Relaxed surfaces of Sc2Pt5Ga (Pbam)

Miller indices refer to the conventional cell with roughly a = 5.7 Å, b = 11.3 Å, c = 4.0 Å. A slab's termination, or an adsorbate's site, needn't be the most stable one. Unless it was free, the lattice is the bulk crystal's, which may come from another functional.

A (041) slab (8 Ga, 40 Pt and 16 Sc atoms), relaxed in r2SCAN:
64
Lattice="5.6356 0 0 0 19.5603 0 0 0 22.0624" pbc="T T F"
Sc 4.573 8.915 7.435
Sc 3.881 18.695 7.435
Pt 4.481 4.091 7.544
Pt 3.973 13.871 7.544
Pt 2.779 1.642 7.632
Ga 5.623 1.716 7.579
Sc 1.693 4.216 7.615
Pt 0.268 6.519 7.617
Pt 0.039 11.422 7.632
Ga 2.831 11.496 7.579
Sc 1.125 13.996 7.615
Pt 2.549 16.299 7.617
Pt 3.126 6.599 7.69
Pt 5.328 16.379 7.69
Pt 1.727 9.126 7.787
Pt 1.091 18.906 7.787
Pt 4.501 0.672 9.741
Sc 4.538 5.578 9.729
Pt 3.952 10.452 9.741
Sc 3.915 15.359 9.729
Pt 0.296 3.17 9.849
Pt 2.522 12.95 9.849
Pt 3.094 3.246 9.934
Ga 2.829 8.096 9.882
Pt 5.617 8.126 9.867
Pt 5.36 13.027 9.934
Pt 2.837 17.906 9.867
Ga 5.625 17.876 9.882
Sc 1.704 0.851 9.962
Pt 1.665 5.728 10.043
Sc 1.114 10.631 9.962
Pt 1.152 15.508 10.043
Pt 3.97 7.124 12.019
Pt 4.483 16.905 12.019
Sc 4.522 2.221 12.1
Pt 2.542 9.606 12.129
Sc 3.932 12.001 12.1
Pt 0.276 19.386 12.129
Pt 0.019 4.726 12.196
Ga 2.807 4.756 12.181
Pt 5.339 9.682 12.213
Ga 0.011 14.536 12.181
Pt 2.799 14.506 12.196
Pt 3.114 19.462 12.213
Pt 1.683 2.4 12.321
Sc 1.097 7.274 12.333
Pt 1.135 12.18 12.321
Sc 1.721 17.054 12.333
Pt 3.909 3.727 14.276
Pt 4.544 13.507 14.276
Pt 5.597 1.431 14.43
Pt 2.51 6.254 14.373
Pt 5.367 6.333 14.446
Sc 3.942 8.636 14.448
Pt 2.857 11.211 14.43
Pt 0.308 16.034 14.373
Pt 3.086 16.113 14.446
Sc 4.511 18.416 14.448
Ga 2.805 1.356 14.483
Pt 1.155 8.761 14.519
Ga 0.013 11.136 14.483
Pt 1.663 18.541 14.519
Sc 1.063 3.938 14.628
Sc 1.755 13.718 14.628

A (041) slab with H added as an adsorbate (8 Ga, 1 H, 40 Pt and 16 Sc atoms), relaxed in r2SCAN with the first 32 atoms held:
65
Lattice="5.6356 0 0 0 19.5603 0 0 0 22.0624" pbc="T T F"
Sc 4.573 8.915 6.185
Sc 3.881 18.695 6.185
Ga 5.623 1.716 6.329
Pt 4.481 4.091 6.294
Ga 2.831 11.496 6.329
Pt 3.973 13.871 6.294
Pt 2.779 1.642 6.382
Sc 1.693 4.216 6.365
Pt 0.268 6.519 6.367
Pt 3.126 6.599 6.44
Pt 0.039 11.422 6.382
Sc 1.125 13.996 6.365
Pt 2.549 16.299 6.367
Pt 5.328 16.379 6.44
Pt 1.727 9.126 6.537
Pt 1.091 18.906 6.537
Pt 4.501 0.672 8.491
Sc 4.538 5.578 8.479
Pt 3.952 10.452 8.491
Sc 3.915 15.359 8.479
Pt 0.296 3.17 8.599
Ga 2.829 8.096 8.632
Pt 5.617 8.126 8.617
Pt 2.522 12.95 8.599
Pt 2.837 17.906 8.617
Ga 5.625 17.876 8.632
Sc 1.704 0.851 8.712
Pt 3.094 3.246 8.684
Sc 1.114 10.631 8.712
Pt 5.36 13.027 8.684
Pt 1.665 5.728 8.793
Pt 1.152 15.508 8.793
Pt 3.99 7.128 10.767
Pt 4.483 16.905 10.769
Sc 4.531 2.222 10.85
Ga 2.817 4.747 10.916
Pt 2.539 9.593 10.89
Sc 3.928 12 10.854
Ga 0.007 14.535 10.927
Pt 2.794 14.505 10.943
Pt 0.281 19.386 10.877
Pt 0.041 4.739 10.958
Pt 5.342 9.678 10.96
Pt 3.12 19.464 10.963
Pt 1.693 2.399 11.075
Sc 1.11 7.274 11.084
Pt 1.129 12.179 11.072
Sc 1.721 17.055 11.082
Pt 3.928 3.736 13.037
Pt 4.532 13.515 13.026
Pt 2.548 6.226 13.097
Pt 0.306 16.032 13.122
Ga 2.829 1.351 13.239
Pt 5.604 1.423 13.179
Pt 5.376 6.298 13.225
Sc 3.945 8.659 13.175
Pt 2.849 11.205 13.189
Pt 3.085 16.112 13.194
Sc 4.514 18.411 13.199
Pt 1.193 8.802 13.29
Ga 0.005 11.157 13.251
Pt 1.666 18.54 13.269
Sc 1.09 3.901 13.386
Sc 1.749 13.72 13.381
H 0.206 7.669 14.276

A (041) slab with H added as an adsorbate (8 Ga, 1 H, 40 Pt and 16 Sc atoms), relaxed in r2SCAN with the first 32 atoms held:
65
Lattice="5.6356 0 0 0 19.5603 0 0 0 22.0624" pbc="T T F"
Sc 4.573 8.915 6.185
Sc 3.881 18.695 6.185
Ga 5.623 1.716 6.329
Pt 4.481 4.091 6.294
Ga 2.831 11.496 6.329
Pt 3.973 13.871 6.294
Pt 2.779 1.642 6.382
Sc 1.693 4.216 6.365
Pt 0.268 6.519 6.367
Pt 3.126 6.599 6.44
Pt 0.039 11.422 6.382
Sc 1.125 13.996 6.365
Pt 2.549 16.299 6.367
Pt 5.328 16.379 6.44
Pt 1.727 9.126 6.537
Pt 1.091 18.906 6.537
Pt 4.501 0.672 8.491
Sc 4.538 5.578 8.479
Pt 3.952 10.452 8.491
Sc 3.915 15.359 8.479
Pt 0.296 3.17 8.599
Ga 2.829 8.096 8.632
Pt 5.617 8.126 8.617
Pt 2.522 12.95 8.599
Pt 2.837 17.906 8.617
Ga 5.625 17.876 8.632
Sc 1.704 0.851 8.712
Pt 3.094 3.246 8.684
Sc 1.114 10.631 8.712
Pt 5.36 13.027 8.684
Pt 1.665 5.728 8.793
Pt 1.152 15.508 8.793
Sc 4.522 2.218 10.848
Pt 3.97 7.128 10.771
Pt 4.482 16.907 10.768
Pt 0.025 4.724 10.947
Ga 2.813 4.75 10.915
Pt 2.538 9.597 10.88
Sc 3.933 12.001 10.854
Ga 0.012 14.534 10.922
Pt 2.796 14.509 10.939
Pt 0.276 19.389 10.878
Pt 5.348 9.655 10.982
Pt 3.113 19.464 10.962
Pt 1.684 2.399 11.073
Sc 1.099 7.267 11.088
Pt 1.133 12.175 11.07
Sc 1.719 17.056 11.08
Pt 3.909 3.731 13.026
Pt 4.54 13.543 13.024
Pt 2.51 6.236 13.1
Pt 0.306 16.048 13.122
Ga 2.804 1.358 13.237
Pt 5.592 1.433 13.182
Pt 5.353 6.341 13.176
Sc 3.942 8.666 13.209
Pt 2.857 11.243 13.186
Pt 3.084 16.123 13.192
Sc 4.509 18.423 13.199
Pt 1.154 8.901 13.321
Ga 5.609 11.19 13.258
Pt 1.662 18.547 13.267
Sc 1.06 3.93 13.375
Sc 1.751 13.733 13.379
H 1.528 8.564 14.82

A (041) slab with H added as an adsorbate (8 Ga, 1 H, 40 Pt and 16 Sc atoms), relaxed in r2SCAN with the first 32 atoms held:
65
Lattice="5.6356 0 0 0 19.5603 0 0 0 22.0624" pbc="T T F"
Sc 4.573 8.915 6.185
Sc 3.881 18.695 6.185
Ga 5.623 1.716 6.329
Pt 4.481 4.091 6.294
Ga 2.831 11.496 6.329
Pt 3.973 13.871 6.294
Pt 2.779 1.642 6.382
Sc 1.693 4.216 6.365
Pt 0.268 6.519 6.367
Pt 3.126 6.599 6.44
Pt 0.039 11.422 6.382
Sc 1.125 13.996 6.365
Pt 2.549 16.299 6.367
Pt 5.328 16.379 6.44
Pt 1.727 9.126 6.537
Pt 1.091 18.906 6.537
Pt 4.501 0.672 8.491
Sc 4.538 5.578 8.479
Pt 3.952 10.452 8.491
Sc 3.915 15.359 8.479
Pt 0.296 3.17 8.599
Ga 2.829 8.096 8.632
Pt 5.617 8.126 8.617
Pt 2.522 12.95 8.599
Pt 2.837 17.906 8.617
Ga 5.625 17.876 8.632
Sc 1.704 0.851 8.712
Pt 3.094 3.246 8.684
Sc 1.114 10.631 8.712
Pt 5.36 13.027 8.684
Pt 1.665 5.728 8.793
Pt 1.152 15.508 8.793
Pt 3.973 7.125 10.77
Sc 3.936 12 10.849
Pt 4.496 16.9 10.769
Sc 4.521 2.216 10.853
Pt 0.021 4.724 10.943
Ga 2.809 4.753 10.925
Pt 2.543 9.607 10.879
Ga 0.011 14.533 10.923
Pt 2.795 14.502 10.944
Pt 0.275 19.379 10.874
Pt 5.342 9.682 10.964
Pt 3.102 19.443 10.977
Pt 1.684 2.396 11.071
Sc 1.101 7.274 11.082
Pt 1.135 12.178 11.073
Sc 1.72 17.039 11.088
Pt 3.914 3.736 13.023
Pt 4.562 13.531 13.039
Pt 2.515 6.255 13.122
Pt 5.605 1.438 13.19
Pt 5.373 6.336 13.194
Sc 3.951 8.635 13.201
Ga 0.016 11.137 13.237
Pt 2.879 11.212 13.179
Pt 0.307 16.016 13.182
Pt 3.124 16.091 13.18
Sc 4.495 18.454 13.179
Ga 2.801 1.382 13.262
Pt 1.165 8.764 13.268
Pt 1.688 18.58 13.283
Sc 1.066 3.944 13.381
Sc 1.769 13.695 13.381
H 0.796 17.468 14.261

A (041) slab with CO added as an adsorbate (1 C, 8 Ga, 1 O, 40 Pt and 16 Sc atoms), relaxed in r2SCAN with the first 32 atoms held:
66
Lattice="5.6356 0 0 0 19.5603 0 0 0 22.0624" pbc="T T F"
Sc 4.573 8.915 6.185
Sc 3.881 18.695 6.185
Ga 5.623 1.716 6.329
Pt 4.481 4.091 6.294
Ga 2.831 11.496 6.329
Pt 3.973 13.871 6.294
Pt 2.779 1.642 6.382
Sc 1.693 4.216 6.365
Pt 0.268 6.519 6.367
Pt 3.126 6.599 6.44
Pt 0.039 11.422 6.382
Sc 1.125 13.996 6.365
Pt 2.549 16.299 6.367
Pt 5.328 16.379 6.44
Pt 1.727 9.126 6.537
Pt 1.091 18.906 6.537
Pt 4.501 0.672 8.491
Sc 4.538 5.578 8.479
Pt 3.952 10.452 8.491
Sc 3.915 15.359 8.479
Pt 0.296 3.17 8.599
Ga 2.829 8.096 8.632
Pt 5.617 8.126 8.617
Pt 2.522 12.95 8.599
Pt 2.837 17.906 8.617
Ga 5.625 17.876 8.632
Sc 1.704 0.851 8.712
Pt 3.094 3.246 8.684
Sc 1.114 10.631 8.712
Pt 5.36 13.027 8.684
Pt 1.665 5.728 8.793
Pt 1.152 15.508 8.793
Pt 4.001 7.133 10.772
Pt 4.479 16.905 10.768
Sc 4.536 2.228 10.852
Ga 2.827 4.745 10.911
Pt 2.533 9.58 10.899
Sc 3.925 11.997 10.859
Ga 0.001 14.528 10.926
Pt 2.789 14.501 10.942
Pt 0.281 19.386 10.875
Pt 0.055 4.754 10.972
Pt 5.343 9.672 10.966
Pt 3.121 19.467 10.964
Pt 1.695 2.402 11.08
Sc 1.123 7.269 11.069
Pt 1.124 12.169 11.073
Sc 1.719 17.053 11.08
Pt 3.924 3.74 13.047
Pt 4.52 13.514 13.03
Pt 2.561 6.209 13.093
Pt 0.299 16.031 13.118
Ga 2.841 1.348 13.244
Pt 5.604 1.419 13.176
Sc 3.912 8.689 13.179
Pt 2.824 11.211 13.196
Pt 3.079 16.111 13.193
Sc 4.51 18.406 13.2
Pt 5.36 6.311 13.274
Pt 1.151 8.803 13.34
Ga 5.627 11.164 13.272
Pt 1.662 18.539 13.265
Sc 1.084 3.882 13.401
Sc 1.737 13.722 13.387
C 0.381 7.545 14.756
O 0.389 7.513 15.93

A (041) slab with CO added as an adsorbate (1 C, 8 Ga, 1 O, 40 Pt and 16 Sc atoms), relaxed in r2SCAN with the first 32 atoms held:
66
Lattice="5.6356 0 0 0 19.5603 0 0 0 22.0624" pbc="T T F"
Sc 4.573 8.915 6.185
Sc 3.881 18.695 6.185
Ga 5.623 1.716 6.329
Pt 4.481 4.091 6.294
Ga 2.831 11.496 6.329
Pt 3.973 13.871 6.294
Pt 2.779 1.642 6.382
Sc 1.693 4.216 6.365
Pt 0.268 6.519 6.367
Pt 3.126 6.599 6.44
Pt 0.039 11.422 6.382
Sc 1.125 13.996 6.365
Pt 2.549 16.299 6.367
Pt 5.328 16.379 6.44
Pt 1.727 9.126 6.537
Pt 1.091 18.906 6.537
Pt 4.501 0.672 8.491
Sc 4.538 5.578 8.479
Pt 3.952 10.452 8.491
Sc 3.915 15.359 8.479
Pt 0.296 3.17 8.599
Ga 2.829 8.096 8.632
Pt 5.617 8.126 8.617
Pt 2.522 12.95 8.599
Pt 2.837 17.906 8.617
Ga 5.625 17.876 8.632
Sc 1.704 0.851 8.712
Pt 3.094 3.246 8.684
Sc 1.114 10.631 8.712
Pt 5.36 13.027 8.684
Pt 1.665 5.728 8.793
Pt 1.152 15.508 8.793
Sc 4.528 2.241 10.838
Pt 3.972 7.136 10.767
Pt 4.482 16.907 10.763
Pt 0.028 4.741 10.937
Ga 2.805 4.77 10.92
Pt 2.543 9.616 10.878
Sc 3.931 12.002 10.85
Ga 0.001 14.525 10.904
Pt 2.79 14.504 10.938
Pt 0.281 19.376 10.919
Pt 5.34 9.69 10.963
Pt 3.097 19.436 11.006
Pt 1.692 2.406 11.08
Sc 1.101 7.289 11.08
Pt 1.133 12.182 11.074
Sc 1.712 17.032 11.081
Pt 3.926 3.807 13.023
Pt 4.542 13.527 13.032
Pt 2.516 6.289 13.126
Pt 0.303 16.005 13.101
Ga 2.909 1.471 13.225
Pt 5.575 1.498 13.171
Pt 5.372 6.363 13.194
Sc 3.947 8.658 13.203
Ga 0.007 11.149 13.246
Pt 2.86 11.22 13.183
Pt 3.105 16.095 13.176
Sc 4.514 18.413 13.157
Pt 1.159 8.783 13.267
Sc 1.072 3.99 13.382
Sc 1.753 13.703 13.382
Pt 1.682 18.757 13.386
C 1.538 18.483 15.225
O 1.476 18.298 16.354

A (041) slab (8 Ga, 40 Pt and 16 Sc atoms), relaxed in HSE06+D4 with the first 32 atoms held:
64
Lattice="5.6356 0 0 0 19.5603 0 0 0 22.0624" pbc="T T F"
Sc 4.573 8.915 6.185
Sc 3.881 18.695 6.185
Ga 5.623 1.716 6.329
Pt 4.481 4.091 6.294
Ga 2.831 11.496 6.329
Pt 3.973 13.871 6.294
Pt 2.779 1.642 6.382
Sc 1.693 4.216 6.365
Pt 0.268 6.519 6.367
Pt 3.126 6.599 6.44
Pt 0.039 11.422 6.382
Sc 1.125 13.996 6.365
Pt 2.549 16.299 6.367
Pt 5.328 16.379 6.44
Pt 1.727 9.126 6.537
Pt 1.091 18.906 6.537
Pt 4.501 0.672 8.491
Sc 4.538 5.578 8.479
Pt 3.952 10.452 8.491
Sc 3.915 15.359 8.479
Pt 0.296 3.17 8.599
Ga 2.829 8.096 8.632
Pt 5.617 8.126 8.617
Pt 2.522 12.95 8.599
Pt 2.837 17.906 8.617
Ga 5.625 17.876 8.632
Sc 1.704 0.851 8.712
Pt 3.094 3.246 8.684
Sc 1.114 10.631 8.712
Pt 5.36 13.027 8.684
Pt 1.665 5.728 8.793
Pt 1.152 15.508 8.793
Pt 3.964 7.119 10.73
Pt 4.49 16.899 10.73
Sc 4.522 2.215 10.798
Pt 2.536 9.605 10.834
Sc 3.931 11.995 10.798
Pt 0.282 19.385 10.834
Pt 0.013 4.723 10.896
Ga 2.806 4.751 10.88
Pt 5.332 9.684 10.919
Ga 0.012 14.531 10.88
Pt 2.805 14.503 10.896
Pt 3.121 19.464 10.919
Pt 1.679 2.4 11.022
Sc 1.086 7.275 11.026
Pt 1.139 12.18 11.022
Sc 1.732 17.055 11.026
Pt 3.905 3.719 12.946
Pt 4.549 13.5 12.946
Pt 2.499 6.255 13.037
Pt 0.319 16.036 13.037
Pt 5.593 1.431 13.104
Pt 5.363 6.336 13.118
Sc 3.936 8.63 13.131
Pt 2.86 11.212 13.104
Pt 3.09 16.117 13.118
Sc 4.517 18.41 13.131
Ga 2.81 1.358 13.161
Pt 1.147 8.76 13.19
Ga 0.007 11.138 13.161
Pt 1.671 18.541 13.19
Sc 1.053 3.946 13.308
Sc 1.765 13.727 13.308

A (041) slab with H added as an adsorbate (8 Ga, 1 H, 40 Pt and 16 Sc atoms), relaxed in HSE06+D4 with the first 32 atoms held:
65
Lattice="5.6356 0 0 0 19.5603 0 0 0 22.0624" pbc="T T F"
Sc 4.573 8.915 6.185
Sc 3.881 18.695 6.185
Ga 5.623 1.716 6.329
Pt 4.481 4.091 6.294
Ga 2.831 11.496 6.329
Pt 3.973 13.871 6.294
Pt 2.779 1.642 6.382
Sc 1.693 4.216 6.365
Pt 0.268 6.519 6.367
Pt 3.126 6.599 6.44
Pt 0.039 11.422 6.382
Sc 1.125 13.996 6.365
Pt 2.549 16.299 6.367
Pt 5.328 16.379 6.44
Pt 1.727 9.126 6.537
Pt 1.091 18.906 6.537
Pt 4.501 0.672 8.491
Sc 4.538 5.578 8.479
Pt 3.952 10.452 8.491
Sc 3.915 15.359 8.479
Pt 0.296 3.17 8.599
Ga 2.829 8.096 8.632
Pt 5.617 8.126 8.617
Pt 2.522 12.95 8.599
Pt 2.837 17.906 8.617
Ga 5.625 17.876 8.632
Sc 1.704 0.851 8.712
Pt 3.094 3.246 8.684
Sc 1.114 10.631 8.712
Pt 5.36 13.027 8.684
Pt 1.665 5.728 8.793
Pt 1.152 15.508 8.793
Pt 3.978 7.121 10.727
Pt 4.492 16.898 10.728
Sc 4.532 2.214 10.796
Pt 2.531 9.588 10.847
Sc 3.928 11.992 10.801
Pt 0.288 19.384 10.831
Pt 0.03 4.735 10.908
Ga 2.811 4.742 10.868
Pt 5.333 9.678 10.917
Ga 0.009 14.529 10.877
Pt 2.802 14.499 10.892
Pt 3.129 19.463 10.918
Pt 1.687 2.397 11.022
Sc 1.095 7.276 11.025
Pt 1.135 12.176 11.019
Sc 1.735 17.057 11.024
Pt 4.54 13.502 12.943
Pt 3.916 3.725 12.952
Pt 2.532 6.226 13.014
Pt 0.321 16.03 13.033
Pt 5.598 1.418 13.101
Pt 5.373 6.303 13.138
Sc 3.94 8.657 13.113
Pt 2.854 11.199 13.114
Pt 3.091 16.113 13.114
Sc 4.521 18.4 13.131
Ga 2.829 1.348 13.163
Pt 1.188 8.794 13.219
Ga 0.01 11.152 13.178
Pt 1.673 18.537 13.193
Sc 1.074 3.902 13.307
Sc 1.764 13.721 13.306
H 0.215 7.653 14.203

A (041) slab with CO added as an adsorbate (1 C, 8 Ga, 1 O, 40 Pt and 16 Sc atoms), relaxed in HSE06+D4 with the first 32 atoms held:
66
Lattice="5.6356 0 0 0 19.5603 0 0 0 22.0624" pbc="T T F"
Sc 4.573 8.915 6.185
Sc 3.881 18.695 6.185
Ga 5.623 1.716 6.329
Pt 4.481 4.091 6.294
Ga 2.831 11.496 6.329
Pt 3.973 13.871 6.294
Pt 2.779 1.642 6.382
Sc 1.693 4.216 6.365
Pt 0.268 6.519 6.367
Pt 3.126 6.599 6.44
Pt 0.039 11.422 6.382
Sc 1.125 13.996 6.365
Pt 2.549 16.299 6.367
Pt 5.328 16.379 6.44
Pt 1.727 9.126 6.537
Pt 1.091 18.906 6.537
Pt 4.501 0.672 8.491
Sc 4.538 5.578 8.479
Pt 3.952 10.452 8.491
Sc 3.915 15.359 8.479
Pt 0.296 3.17 8.599
Ga 2.829 8.096 8.632
Pt 5.617 8.126 8.617
Pt 2.522 12.95 8.599
Pt 2.837 17.906 8.617
Ga 5.625 17.876 8.632
Sc 1.704 0.851 8.712
Pt 3.094 3.246 8.684
Sc 1.114 10.631 8.712
Pt 5.36 13.027 8.684
Pt 1.665 5.728 8.793
Pt 1.152 15.508 8.793
Pt 3.964 7.13 10.726
Pt 4.491 16.898 10.72
Sc 4.526 2.231 10.796
Pt 2.538 9.615 10.837
Sc 3.93 11.998 10.8
Pt 0.017 4.734 10.891
Ga 2.799 4.76 10.874
Pt 5.331 9.691 10.922
Ga 0.008 14.523 10.86
Pt 2.798 14.501 10.895
Pt 0.29 19.373 10.865
Pt 1.681 2.398 11.032
Sc 1.088 7.289 11.026
Pt 1.138 12.18 11.028
Sc 1.725 17.034 11.025
Pt 3.106 19.436 10.956
Pt 3.913 3.78 12.946
Pt 2.499 6.282 13.039
Pt 4.553 13.521 12.954
Pt 0.316 16.018 13.024
Pt 5.574 1.486 13.111
Pt 5.363 6.36 13.114
Sc 3.937 8.645 13.137
Pt 2.867 11.221 13.11
Pt 3.105 16.115 13.102
Sc 4.521 18.421 13.092
Ga 2.894 1.454 13.162
Pt 1.15 8.777 13.195
Ga 0 11.145 13.169
Sc 1.055 3.982 13.311
Sc 1.763 13.713 13.304
Pt 1.683 18.739 13.302
C 1.528 18.497 15.145
O 1.461 18.32 16.268

A (041) slab with CO added as an adsorbate (1 C, 8 Ga, 1 O, 40 Pt and 16 Sc atoms), relaxed in HSE06+D4 with the first 32 atoms held:
66
Lattice="5.6356 0 0 0 19.5603 0 0 0 22.0624" pbc="T T F"
Sc 4.573 8.915 6.185
Sc 3.881 18.695 6.185
Ga 5.623 1.716 6.329
Pt 4.481 4.091 6.294
Ga 2.831 11.496 6.329
Pt 3.973 13.871 6.294
Pt 2.779 1.642 6.382
Sc 1.693 4.216 6.365
Pt 0.268 6.519 6.367
Pt 3.126 6.599 6.44
Pt 0.039 11.422 6.382
Sc 1.125 13.996 6.365
Pt 2.549 16.299 6.367
Pt 5.328 16.379 6.44
Pt 1.727 9.126 6.537
Pt 1.091 18.906 6.537
Pt 4.501 0.672 8.491
Sc 4.538 5.578 8.479
Pt 3.952 10.452 8.491
Sc 3.915 15.359 8.479
Pt 0.296 3.17 8.599
Ga 2.829 8.096 8.632
Pt 5.617 8.126 8.617
Pt 2.522 12.95 8.599
Pt 2.837 17.906 8.617
Ga 5.625 17.876 8.632
Sc 1.704 0.851 8.712
Pt 3.094 3.246 8.684
Sc 1.114 10.631 8.712
Pt 5.36 13.027 8.684
Pt 1.665 5.728 8.793
Pt 1.152 15.508 8.793
Pt 3.987 7.126 10.73
Pt 4.488 16.898 10.726
Sc 4.536 2.224 10.802
Sc 3.926 11.988 10.815
Pt 0.287 19.383 10.832
Ga 2.818 4.743 10.869
Pt 0.042 4.752 10.921
Pt 2.525 9.574 10.852
Pt 5.331 9.669 10.929
Ga 0.004 14.518 10.879
Pt 2.795 14.494 10.897
Pt 3.13 19.466 10.923
Pt 1.689 2.402 11.036
Sc 1.11 7.272 11.014
Pt 1.133 12.161 11.024
Sc 1.731 17.052 11.026
Pt 3.904 3.739 12.971
Pt 2.542 6.219 13.022
Pt 4.533 13.495 12.952
Pt 0.317 16.027 13.034
Pt 5.592 1.419 13.099
Sc 3.9 8.698 13.131
Pt 2.82 11.202 13.129
Pt 3.088 16.111 13.115
Sc 4.521 18.392 13.133
Ga 2.854 1.347 13.164
Pt 5.352 6.33 13.181
Ga 0.001 11.15 13.216
Pt 1.675 18.535 13.19
Sc 1.06 3.892 13.325
Pt 1.141 8.793 13.267
Sc 1.755 13.713 13.314
C 0.392 7.523 14.676
O 0.398 7.484 15.842
